Relaxed structures: amorphous Sb36Ge22S42

A learned potential made each cell by melting and quenching, and DFT then relaxed it at 0 K.

A cell of the glass, with its volume free (22 Ge, 42 S and 36 Sb atoms), relaxed in r2SCAN+rVV10:
100
Lattice="14.0395 0 0 0 14.0395 0 0 0 14.0395" pbc="T T T"
Ge 7.903 2.566 0.024
Sb 0.459 0.588 0.088
S 6.139 11.084 0.298
Sb 3.714 1.404 0.393
S 8.154 0.449 0.614
S 0.754 5.34 0.714
S 7.389 7.565 1.088
Sb 3.126 9.527 1.134
Sb 11.455 3.072 1.412
Ge 7.56 9.804 1.505
Sb 13.146 7.032 1.591
Ge 9.977 10.306 1.646
S 13.37 12.013 1.551
S 9.057 3.687 1.717
Ge 11.708 13.463 2.027
Ge 0.341 1.694 2.533
Ge 0.736 4.178 2.652
S 9.913 12.273 2.708
S 3.628 11.311 2.787
Sb 1.034 8.7 2.932
Sb 4.061 2.265 3.136
S 4.748 7.94 3.213
Sb 11.283 8.688 3.458
Sb 3.099 4.924 3.617
S 12.962 5.349 3.577
S 7.148 10.54 3.604
S 2.075 0.867 3.709
Sb 0.441 11.432 3.668
Sb 12.057 1.401 3.801
Ge 9.033 4.997 3.96
Ge 4.98 10.007 4.03
S 6.746 4.941 4.145
Ge 6.783 7.246 4.249
Sb 12.153 10.778 5.215
S 5.102 13.804 5.167
Sb 7.13 1.214 5.324
S 9.664 3.233 5.394
Sb 9.569 7.526 5.457
S 8.497 13.261 5.779
Sb 1.789 7.698 5.881
Sb 13.987 5.406 5.986
Sb 3.85 4.048 6.294
S 2.677 12.099 6.266
S 5.731 7.509 6.417
Sb 4.442 9.794 6.655
Sb 1.89 1.988 6.812
Sb 10.419 0.113 7.015
Ge 11.679 6.527 6.989
Ge 10.731 4.183 7.147
Sb 13.681 9.183 7.139
Sb 8.711 9.882 7.104
Sb 3.976 14.005 7.331
S 12.462 2.7 7.492
S 6.748 1.782 7.699
S 13.748 12.966 7.953
Sb 3.082 6.243 8.068
Sb 6.345 11.802 8.061
Sb 1.403 11.183 8.167
Ge 6.875 6.614 8.328
S 0.878 5.071 8.645
Ge 8.825 1.673 8.656
S 8.754 8.048 8.723
Sb 10.467 11.697 8.652
S 9.4 3.866 8.9
S 5.483 8.126 9.52
Ge 13.221 2.554 9.632
Sb 1.848 2.483 9.69
Sb 11.193 6.748 9.714
S 8.32 11.921 9.787
Ge 13.95 13.402 10.122
S 12.191 0.709 10.444
S 11.537 9.136 10.366
Ge 13.744 5.942 10.451
Sb 4.665 11.441 10.453
S 1.948 0.061 10.561
S 1.782 8.868 10.577
Sb 5.543 2.139 10.923
Ge 8.157 1.497 11.046
S 12.691 4.025 11.217
S 3.626 5.398 11.242
Ge 5.313 6.878 11.315
S 13.351 11.717 11.497
S 7.291 5.853 11.808
S 8.103 9.396 11.887
Sb 1.74 6.843 12.123
Ge 0.855 10.204 12.13
Sb 5.401 13.581 12.202
S 9.242 3.03 12.292
Ge 5.984 10.025 12.325
Sb 8.28 13.251 12.418
Ge 11.431 8.916 12.575
Ge 8.219 7.517 13.037
S 4.762 8.223 12.968
S 10.43 7.02 13.258
S 13.593 8.637 13.255
S 1.824 2.626 13.425
Sb 5.453 3.509 13.49
S 2.227 11.244 13.521
S 10.814 10.789 13.627
Sb 11.513 0.726 13.773

A cell of the glass, with its volume free (22 Ge, 42 S and 36 Sb atoms), relaxed in r2SCAN+rVV10:
100
Lattice="14.0254 0 0 0 14.0254 0 0 0 14.0254" pbc="T T T"
Sb 4.82 10.163 0.027
Sb 10.037 12.255 0.038
S 12.482 10.414 0.179
Sb 8.846 3.887 0.465
Sb 11.364 6.596 0.53
Ge 6.798 7.566 0.812
S 4.564 7.884 1.007
S 6.28 13.436 1.335
Ge 6.427 3.216 1.413
Ge 0.369 11.2 1.438
S 1.324 8.987 1.567
S 2.44 4.362 1.681
Sb 11.346 9.18 1.987
S 9.441 0.999 2.123
Sb 2.223 0.504 2.31
Sb 0.553 2.889 2.334
Ge 13.727 8.366 2.928
S 7.645 10.201 2.894
Sb 7.046 1.098 2.965
S 5.789 4.774 3.005
S 13.919 6.11 3.046
Ge 7.606 7.965 3.2
Ge 3.792 3.863 3.386
S 4.074 1.624 3.519
S 10.887 4.065 3.54
S 3.019 11.241 3.697
S 11.061 12.102 3.68
Ge 10.422 0.192 3.922
S 12.41 1.127 4.43
Ge 12.277 5.513 4.476
S 3.378 7.609 4.454
Sb 4.81 12.685 4.535
Ge 5.606 7.877 4.73
Ge 8.917 4.113 4.833
Sb 13.122 12.773 4.936
Ge 0.91 3.317 5.028
Ge 9.029 6.718 4.97
S 0.156 9.248 4.978
Ge 2.384 9.511 4.975
S 11.221 7.387 5.067
Sb 7.512 11.365 5.089
S 2.841 4.487 5.279
S 9.217 0.562 5.747
S 1.103 1.384 6.152
S 13.383 4.487 6.167
S 6.094 9.615 6.161
S 5.893 6.22 6.337
Ge 3.417 1.71 6.784
S 9.745 9.955 6.789
S 3.973 13.255 6.867
S 9.971 3.961 6.976
Sb 11.189 1.168 7.143
S 2.752 9.896 7.133
Sb 8.167 8.043 7.213
Sb 1.749 12.111 7.223
S 12.179 12.86 7.234
S 6.476 1.701 7.25
S 2.668 5.991 7.946
S 7.107 12.16 7.965
Sb 4.596 7.471 8.113
Sb 8.437 5.105 8.471
Sb 5.903 3.68 8.692
Sb 9.354 11.361 8.785
Ge 7.017 0.219 8.851
S 11.484 6.631 9.001
S 9.286 0.842 9.137
S 3.052 1.9 9.156
S 0.479 8.366 9.399
Sb 0.868 0.828 9.694
Ge 1.801 6.588 9.907
Sb 2.311 12.374 10.014
S 5.619 6.364 10.089
S 8.164 9.729 10.199
S 0.601 4.761 10.39
Sb 11.834 3.167 10.536
Ge 10.26 5.35 10.454
Ge 12.565 7.882 10.512
S 11.735 10.003 10.508
Sb 5.069 0.057 10.777
Ge 10.089 1.337 11.24
Sb 3.943 9.636 11.288
Sb 6.155 2.646 11.414
Sb 3.802 6.82 11.745
Sb 1.135 10.341 11.767
Sb 11.608 13.297 11.904
S 6.628 12.505 11.952
Sb 9.779 9.713 12.053
Sb 1.206 1.719 12.393
Ge 9.804 6.957 12.386
Ge 8.242 1.866 12.789
Sb 0.72 4.841 12.853
Sb 7.429 5.805 12.932
Sb 13.564 7.556 12.99
Sb 12.148 3.563 13.359
Sb 4.375 3.396 13.617
S 7.162 9.451 13.619
Ge 7.743 13.569 13.592
Sb 3.481 0.576 13.667
S 1.703 11.885 13.672
Sb 13.02 0.759 13.902

A cell of the glass, with its volume free (22 Ge, 42 S and 36 Sb atoms), relaxed in r2SCAN+rVV10:
100
Lattice="13.9388 0 0 0 13.9388 0 0 0 13.9388" pbc="T T T"
S 2.977 13.12 0.094
Sb 12.266 8.776 0.535
S 0.887 6.239 0.645
Sb 11.208 0.653 0.681
Sb 10.17 3.446 0.72
Ge 2.011 4.314 0.732
Sb 10.819 11.178 0.71
Ge 5.305 13.145 0.7
Sb 9.751 6.597 0.993
Sb 7.088 5.448 1.202
Sb 5.837 8.03 1.375
S 2.247 9.916 1.466
Sb 1.191 12.11 1.704
Sb 13.695 1.709 1.838
Sb 8.813 9.535 1.947
S 8.177 13.378 2.028
S 4.747 1.19 2.119
S 5.23 11.361 2.175
S 12.667 3.812 2.639
S 4.08 7.193 2.839
S 2.364 3.915 2.92
Ge 2.513 1.479 2.969
Sb 12.948 10.159 3.025
Ge 10.114 0.124 3.152
Sb 6.923 1.676 3.243
Ge 0.336 5.387 3.442
Sb 11.25 6.54 3.494
Sb 1.458 8.571 3.478
Sb 7.219 11.563 3.553
Ge 7.685 5.306 3.863
Ge 10.637 9.081 3.882
S 9.645 2.092 4.189
S 2.953 12.27 4.394
S 13.466 13.685 4.421
S 5.823 3.889 4.533
S 7.326 7.436 4.573
S 10.079 12.595 4.878
S 6.485 0.118 5.077
Ge 5.047 7.415 5.058
S 2.535 1.659 5.268
Sb 11.758 2.964 5.314
S 5.059 9.743 5.357
Ge 1.534 13.625 5.461
Sb 9.842 5.206 5.614
Sb 2.68 10.182 5.678
S 13.865 5.052 5.963
S 3.273 5.013 6.395
Ge 13.875 7.527 6.37
Sb 10.314 9.821 6.433
S 12.7 10.505 6.379
Ge 8.415 -0.001 6.499
Sb 12.467 12.947 6.591
Ge 5.185 3.883 6.714
Sb 11.328 7.34 7.444
S 0.981 12.86 7.439
Ge 1.484 4.25 7.46
S 7.229 12.136 7.532
S 4.938 1.859 7.596
S 11.266 2.042 7.703
S 6.641 5.058 7.902
S 7.975 8.033 8.099
S 0.949 2.214 8.161
Sb 5.657 7.327 8.444
S 1.084 7.72 8.43
Sb 8.671 2.744 8.919
S 10.391 12.405 8.946
Sb 4.101 12.625 8.996
Ge 12.881 2.76 9.068
S 12.566 5.015 9.249
Ge 0.809 5.69 9.258
Ge 8.31 11.618 9.43
Ge 6.07 2.169 9.558
S 4.967 10.443 9.727
Ge 8.835 9.194 9.842
Sb 13.354 10.274 10.01
Sb 11.349 8.222 10.212
S 2.23 12.871 10.538
S 5.557 0.105 10.579
S 4.754 3.647 10.653
Sb 8.987 4.935 10.923
Sb 9.562 1.003 11.036
Sb 11.678 12.289 11.079
S 1.649 5.332 11.261
Sb 6.233 6.75 11.328
Sb 12.352 1.76 11.497
S 7.857 8.549 11.779
Sb 7.496 12.582 11.873
Ge 5.23 10.699 12.008
Sb 11.63 4.422 12.315
S 9.809 11.072 12.314
Ge 2.897 11.579 12.288
Ge 13.912 6.467 12.432
Ge 8.562 2.911 12.616
Sb 4.365 2.419 12.719
Sb 0.627 9.829 12.683
Sb 4.277 8.25 12.848
S 6.686 2.097 13.538
S 13.76 12.071 13.505
S 0.858 2.634 13.722
S 3.988 4.646 13.754

A cell of the glass, with its volume free (22 Ge, 42 S and 36 Sb atoms), relaxed in r2SCAN+rVV10:
100
Lattice="13.9984 0 0 0 13.9984 0 0 0 13.9984" pbc="T T T"
Sb 9.182 6.068 0.171
S 8.18 3.788 0.3
S 9.955 8.944 0.341
S 10.937 0.927 0.372
Ge 3.555 7.838 0.506
S 2.381 12.271 0.512
Sb 10.381 12.436 0.608
Sb 0.607 5.027 0.721
Sb 5.354 0.881 0.821
S 12.624 11.515 0.829
S 6.19 12.525 0.782
Ge 4.353 11.301 0.983
S 1.373 8.974 1.069
Sb 0.556 2.228 1.409
S 4.134 3.572 1.559
Ge 11.944 1.794 2.146
S 11.416 3.997 2.111
S 7.173 9.37 2.458
S 12.682 7.213 2.742
Sb 9.575 9.291 2.687
S 1.949 5.74 2.767
Ge 0.886 7.669 2.828
S 3.958 0.391 2.851
Ge 2.783 2.284 2.859
Ge 1.832 10.678 2.946
S 4.132 10.456 3.012
S 0.271 13.66 3.093
Sb 5.912 6.203 3.162
Sb 8.803 6.577 3.484
S 11.023 12.64 3.631
S 7.173 2.607 3.657
Sb 10.447 4.341 4.345
Sb 7.168 12.402 4.364
Sb 12.46 0.446 4.488
S 1.385 8.923 4.58
Ge 12.552 6.056 4.71
Sb 12.571 9.864 4.834
Ge 1.584 12.794 4.813
Ge 6.322 4.277 4.94
Sb 4.707 8.066 5.051
Ge 2.246 2.809 5.287
Ge 9.637 12.122 5.333
Sb 7.64 1.086 5.589
S 10.309 10.066 5.978
S 1.331 0.896 6.122
S 3.41 6.254 6.139
S 13.723 11.794 6.136
Sb 0.46 4.704 6.184
S 12.536 7.739 6.218
S 5.268 0.982 6.345
Ge 4.558 3.125 6.276
Sb 8.939 6.926 6.416
S 7.723 4.763 6.662
Sb 6.824 11.217 6.966
Sb 6.597 8.357 7.153
S 9.975 13.349 7.17
Sb 12.76 2.692 7.445
Sb 4.026 11.382 7.626
Ge 13.443 13.211 8.214
Sb 2.299 6.647 8.326
Sb 3.247 0.164 8.381
S 4.57 4.001 8.382
Sb 1.231 9.382 8.376
Ge 9.293 11.466 8.513
Sb 11.034 4.702 8.644
S 7.76 2.109 8.881
S 11.043 8.278 8.949
Sb 0.85 3.055 9.414
S 12.196 11.645 9.44
Ge 12.831 9.439 9.599
S 1.393 13.033 9.609
Ge 5.754 2.644 9.689
Sb 4.592 7.756 10.02
S 7.729 12.503 10.008
S 8.569 6.033 10.239
S 10.59 1.002 10.261
Sb 13.333 5.404 10.308
Sb 4.674 10.627 10.338
Ge 8.413 0.508 10.363
S 4.725 0.787 10.385
Ge 10.259 3.19 10.771
Sb 1.966 9.984 11.12
Sb 10.264 7.622 11.196
S 8.333 9.215 11.218
Ge 7.038 7.32 11.252
Sb 13.614 1.462 11.488
S 6.095 3.953 11.477
S 12.82 9.215 11.864
Sb 2.498 7.242 11.957
Ge 8.12 3.146 12.191
S 10.474 12.087 12.182
Sb 12.879 11.715 12.332
S 7.743 0.942 12.445
Sb 12.248 3.801 12.494
Sb 3.452 13.774 12.835
Ge 1.729 1.799 13.042
Sb 3.022 4.169 13.371
S 4.662 9.66 13.507
S 6.959 7.069 13.619
Ge 7.571 9.502 13.959

A cell of the glass, with its volume free (22 Ge, 42 S and 36 Sb atoms), relaxed in r2SCAN+rVV10:
100
Lattice="14.007 0 0 0 14.007 0 0 0 14.007" pbc="T T T"
Sb 10.855 3.42 0.165
Ge 3.819 10.233 0.222
S 10.841 0.928 0.271
Sb 5.293 4.362 0.33
Ge 10.851 6.845 0.427
Sb 2.46 1.258 0.516
Ge 7.073 7.846 0.48
S 0.074 0.662 0.724
Sb 8.338 5.495 0.809
Sb 2.229 4.133 0.867
Sb 10.287 9.457 0.861
Ge 13.405 3.753 1.098
S 13.089 6.227 1.079
S 2.019 11.194 1.365
Sb 6.575 1.272 1.662
Ge 10.116 0.729 2.409
Sb 6.77 9.749 2.431
S 5.063 5.651 2.481
S 8.226 13.586 2.489
S 12.659 9.327 2.658
Ge 13.515 0.931 2.893
Ge 2.976 0.633 3.086
S 4.458 9.224 3.209
Ge 3.207 11.083 3.234
S 9.933 2.747 3.302
S 13.139 3.075 3.325
S 1.596 7.52 3.439
Ge 7.685 3.05 3.477
Sb 13.155 7.035 3.509
S 11.78 13.617 3.457
Sb 7.675 5.749 3.591
S 4.416 12.943 3.572
Sb 3.168 4.505 3.679
S 4.187 2.247 4.076
S 10.221 5.957 4.218
S 1.103 0.209 4.285
Sb 9.319 8.881 4.786
Sb 11.924 10.287 4.903
S 1.792 10.975 4.972
S 8.374 11.183 4.953
Ge 1.402 8.806 5.261
S 7.124 2.909 5.69
Sb 0.7 4.5 5.995
S 13.318 8.591 6.065
Sb 6.738 0.573 6.283
Ge 10.073 5.285 6.334
S 9.167 0.202 6.598
S 10.668 3.21 6.638
S 2.692 8.219 6.943
Ge 5.662 10.827 6.872
Ge 8.946 12.017 6.934
S 6.005 8.472 7
Sb 2.682 2.627 7.076
S 7.994 5.794 7.057
Ge 8.167 8.061 7.141
Ge 2.089 6.153 7.588
S 11.533 6.378 7.628
S 10.89 11.207 7.633
Sb 4.385 4.841 7.931
Sb 12.59 4.117 8.034
Sb 0.255 12.221 8.039
Sb 3.031 13.014 8.188
Sb 13.298 0.98 8.316
S 7.385 11.517 8.427
S 5.983 0.976 8.579
S 3.979 10.768 8.685
S 8.793 8.396 9.383
S 12.501 9.417 9.528
Ge 6.851 2.95 9.625
Sb 1.513 2.22 9.708
Sb 0.361 6.096 9.697
Ge 10.369 10.372 9.814
Sb 9.569 13.993 9.936
Sb 9.452 6.032 9.972
S 9.113 2.394 10.069
S 4.034 4.815 10.364
Sb 5.565 6.778 10.595
Sb 0.003 12.325 10.896
Sb 12.252 0.573 10.989
Sb 5.436 10.442 10.98
Sb 2.562 13.832 10.97
Ge 12.948 7.905 11.059
Sb 5.743 13.42 11.366
Sb 11.994 3.916 11.553
S 7.565 5.622 11.552
Ge 2.417 8.339 11.722
S 5.813 2.269 11.803
Sb 0.841 4.238 11.811
Ge 11.181 6.5 11.999
S 3.111 10.649 11.978
Sb 8.514 13.31 12.511
S 0.276 8.743 12.718
S 11.385 10.671 13.028
Sb 7.898 2.062 13.131
S 8.51 8.945 13.072
Ge 5.148 6.847 13.242
Ge 13.636 11.002 13.4
Sb 6.617 11.085 13.756
S 5.034 13.1 13.759
S 3.178 7.787 13.928

A cell of the glass, with its volume free (22 Ge, 42 S and 36 Sb atoms), relaxed in r2SCAN+rVV10:
100
Lattice="14.1806 0 0 0 14.1806 0 0 0 14.1806" pbc="T T T"
Ge 5.936 12.767 0.115
S 0.602 13.657 0.11
Ge 2.543 12.619 0.327
S 11.614 13.554 0.307
S 2.023 2.807 0.579
S 4.177 14.076 0.669
S 13.469 6.836 0.866
S 2.709 8.226 0.92
S 11.305 9.894 0.884
S 4.88 5.633 1.226
S 8.381 5.287 1.636
Sb 9.073 9.061 1.622
Sb 9.982 3.389 1.732
Sb 0.623 9.856 1.748
Ge 8.294 1.226 1.944
S 5.847 9.115 1.851
S 6.149 2.325 1.998
Ge 6.162 11.363 2.134
S 2.524 11.361 2.217
S 8.434 11.383 2.213
Ge 6.453 4.463 2.347
Ge 10.62 13.853 2.396
S 1.862 5.282 2.863
Ge 0.022 6.562 2.942
Sb 3.709 7.06 2.865
S 13.507 11.764 3.048
Sb 0.222 1.19 3.323
S 11.931 1.356 3.417
Sb 11.116 11.483 3.735
S 0.669 8.522 3.846
S 3.628 13.78 3.947
S 12.711 5.42 4.099
S 8.156 0.281 4.172
Ge 5.162 12.086 4.385
S 6.032 4.933 4.512
S 9.597 3.648 4.663
S 8.852 7.118 4.757
Ge 0.018 13.15 4.79
Ge 8.068 5.133 5.387
Sb 2.79 4.51 5.461
Sb 4.985 1.412 5.682
Ge 8.974 1.719 5.688
Ge 2.335 12.933 5.675
Sb 0.812 2.391 5.95
S 12.076 8.453 5.941
Sb 3.511 10.528 5.866
Ge 12.984 6.392 6.135
Sb 12.013 12.553 6.297
Sb 6.541 13.247 6.403
S 5.746 7.932 6.682
Sb 9.888 7.801 6.875
Sb 11.244 1.077 6.973
Ge 1.14 5.997 6.989
Sb 9.013 10.552 6.988
Sb 2.732 0.762 7.422
Sb 7.154 2.338 7.556
S 7.866 4.741 7.569
Sb 11.753 4.574 7.723
S 4.103 4.565 7.767
S 2.298 7.696 7.938
Ge 4.358 6.761 8.032
Sb 4.78 11.671 8.146
Sb 6.678 9.474 8.423
Sb 0.26 4.056 8.65
Sb 14.164 12.431 8.659
Sb 9.26 0.632 9.164
Sb 12.732 8.677 9.195
Ge 11.421 6.369 9.665
Sb 10.16 10.088 9.663
S 5.309 6.989 10.064
Ge 12.002 11.964 10.082
S 9.669 2.852 10.164
S 9.247 6.643 10.173
Sb 13.222 1.185 10.292
Sb 5.491 4.57 10.521
S 0.73 13.709 10.65
S 11.144 13.92 10.945
Sb 0.374 5.233 11.28
S 12.131 5.419 11.597
Sb 1.164 8.033 11.612
S 2.912 1.319 11.797
S 6.905 1.253 12.114
Ge 8.452 2.842 12.077
S 3.635 4.839 12.061
Sb 12.58 8.596 12.087
S 12.794 11.181 12.185
Sb 5.13 11.185 12.291
Sb 8.696 11.663 12.27
S 7.292 4.809 12.398
Ge 9.368 6.235 12.45
S 13.456 2.198 12.558
S 2.689 11.367 12.672
Sb 8.33 8.876 13.028
Ge 1.226 1.376 13.247
Sb 4.123 2.759 13.432
S 10.165 2.88 13.444
Sb 5.539 8.634 13.582
Ge 10.968 11.627 13.644
Ge 8.062 14.063 13.761
Sb 1.493 6.32 13.964
